Relaxed structures from a DFT study of the aqueous equilibrium [Cu(C6H4O2)(H2O)2] + C6H4O2²⁻ ⇌ [Cu(C6H4O2)2]²⁻ + 2 H2O; ligand, in any protonation state: catecholate

They can include metastable forms and fragments. Learned potentials proposed many of the starting structures.

A dissolved species (12 C, 1 Cu, 8 H and 4 O atoms, charge -2, doublet), relaxed in B3LYP-D4 in a continuum of water:
25
pbc="F F F"
Cu 0 0 0
O -0.087 -1.66 -1.027
C 0.992 -2.415 -0.771
C 1.216 -3.667 -1.36
C 2.37 -4.409 -1.049
C 3.306 -3.899 -0.145
C 3.094 -2.645 0.455
C 1.95 -1.894 0.156
O 1.691 -0.693 0.694
H 0.477 -4.057 -2.067
H 2.53 -5.384 -1.518
H 4.205 -4.471 0.1
H 3.822 -2.237 1.164
O 0.083 1.657 1.033
C -0.994 2.413 0.774
C -1.218 3.666 1.363
C -2.371 4.409 1.048
C -3.304 3.901 0.142
C -3.093 2.646 -0.457
C -1.95 1.894 -0.155
O -1.69 0.693 -0.693
H -0.48 4.055 2.071
H -2.53 5.384 1.517
H -4.202 4.474 -0.106
H -3.818 2.239 -1.169

A dissolved species (12 C, 1 Cu, 10 H and 5 O atoms, charge -2, doublet), relaxed in B3LYP-D4 in a continuum of water:
28
pbc="F F F"
Cu 0.359 0.255 1.426
O -1.606 0.098 1.595
C -2.201 -0.828 0.84
C -3.03 -0.475 -0.245
C -3.697 -1.439 -1.01
C -3.54 -2.795 -0.71
C -2.71 -3.175 0.353
C -2.039 -2.22 1.123
O -1.259 -2.641 2.156
H -3.15 0.589 -0.465
H -4.339 -1.126 -1.839
H -4.055 -3.559 -1.299
H -2.571 -4.231 0.6
O 2.298 0.493 1.207
C 2.548 1.305 0.17
C 3.84 1.661 -0.241
C 4.032 2.521 -1.337
C 2.93 3.029 -2.028
C 1.627 2.681 -1.629
C 1.419 1.825 -0.539
O 0.204 1.455 -0.11
H 4.697 1.258 0.308
H 5.048 2.789 -1.643
H 3.074 3.699 -2.881
H 0.757 3.074 -2.163
O 0.526 -0.964 2.938
H -0.579 -1.94 2.47
H 1.419 -1.337 2.953

A dissolved species with 12 outer waters (12 C, 1 Cu, 32 H and 16 O atoms, charge -2, doublet), relaxed in B3LYP-D4 in a continuum of water:
61
pbc="F F F"
Cu 0.081 -0.25 0.123
O -0.167 -2.036 -0.631
C 0.942 -2.786 -0.441
C 1.054 -4.111 -0.872
C 2.238 -4.829 -0.636
C 3.307 -4.221 0.029
C 3.202 -2.89 0.464
C 2.026 -2.169 0.234
O 1.857 -0.885 0.618
H 0.212 -4.575 -1.392
H 2.318 -5.865 -0.975
H 4.229 -4.778 0.213
H 4.032 -2.403 0.984
O 0.268 1.52 0.944
C -0.749 2.325 0.577
C -0.811 3.685 0.903
C -1.919 4.452 0.511
C -2.97 3.863 -0.197
C -2.916 2.499 -0.531
C -1.808 1.734 -0.158
O -1.669 0.425 -0.48
H 0.01 4.134 1.467
H -1.958 5.514 0.769
H -3.838 4.458 -0.494
H -3.73 2.022 -1.083
O -0.729 0.673 -3.041
H -0.767 -0.249 -3.378
H -1.123 0.576 -2.14
O -1.883 3.156 -3.614
H -2.211 3.34 -2.719
H -1.502 2.254 -3.535
O -2.463 -3.343 -0.085
H -2.417 -4.158 -0.605
H -1.596 -2.886 -0.257
O 1.467 2.167 -2.289
H 0.742 1.574 -2.599
H 1.033 2.767 -1.663
O 3.101 0.034 2.803
H 2.669 -0.388 2.012
H 3.065 0.985 2.561
O 2.724 2.51 1.459
H 3.174 2.098 0.691
H 1.783 2.226 1.316
O -2.736 -0.644 2.009
H -2.497 -0.385 1.098
H -2.048 -0.206 2.562
O -3.55 -1.228 -1.619
H -3.354 -2.027 -1.083
H -2.942 -0.554 -1.234
O 3.435 0.881 -0.787
H 2.914 0.202 -0.294
H 2.764 1.312 -1.366
O 1.3 -0.695 4.682
H 1.547 -0.314 5.538
H 2.01 -0.4 4.05
O -1.213 -2.08 -3.156
H -0.759 -2.112 -2.277
H -2.131 -1.863 -2.895
O -0.728 0.723 3.409
H -0.265 1.02 2.592
H -0.054 0.201 3.903

A dissolved species with 12 outer waters (12 C, 1 Cu, 32 H and 16 O atoms, charge -2, doublet), relaxed in B3LYP-D4 in a continuum of water:
61
pbc="F F F"
Cu -0.063 -0.068 0.021
O -0.384 -1.755 -0.918
C 0.611 -2.633 -0.668
C 0.678 -3.907 -1.241
C 1.739 -4.768 -0.918
C 2.731 -4.358 -0.023
C 2.673 -3.08 0.557
C 1.62 -2.215 0.238
O 1.504 -0.972 0.757
H -0.104 -4.219 -1.937
H 1.784 -5.763 -1.37
H 3.557 -5.028 0.229
H 3.442 -2.745 1.258
O 0.181 1.622 0.992
C -0.781 2.509 0.642
C -0.871 3.795 1.184
C -1.901 4.659 0.777
C -2.841 4.236 -0.167
C -2.757 2.946 -0.716
C -1.73 2.082 -0.321
O -1.577 0.837 -0.819
H -0.135 4.114 1.927
H -1.965 5.662 1.206
H -3.646 4.906 -0.482
H -3.49 2.6 -1.45
O -1.812 -1.854 -3.213
H -2.605 -1.403 -2.85
H -1.206 -1.855 -2.424
O 0.401 1.487 3.715
H 0.281 1.527 2.733
H 1.27 1.926 3.855
O 3.016 2.565 3.785
H 2.923 2.797 2.834
H 3.453 1.681 3.764
O -2.766 -2.883 -0.103
H -2.894 -3.51 -0.845
H -1.896 -2.463 -0.313
O 4.054 -0.033 3.469
H 3.18 -0.477 3.577
H 4.117 0.086 2.491
O 2.571 2.815 1.039
H 2.533 3.595 0.467
H 1.668 2.389 0.985
O -3.75 -0.604 -1.526
H -2.997 -0.014 -1.261
H -3.61 -1.4 -0.97
O 1.456 -1.081 3.474
H 1.451 -1.084 2.483
H 1.018 -0.225 3.689
O -2.255 3.01 -4.296
H -2.573 3.389 -3.463
H -1.743 2.212 -4.016
O -2.862 -4.35 -2.56
H -2.492 -3.511 -2.927
H -3.747 -4.423 -2.948
O 3.857 0.363 0.711
H 3.559 1.298 0.726
H 3.002 -0.141 0.69
O -0.778 0.859 -3.411
H -1.028 0.892 -2.452
H -1.066 -0.038 -3.668
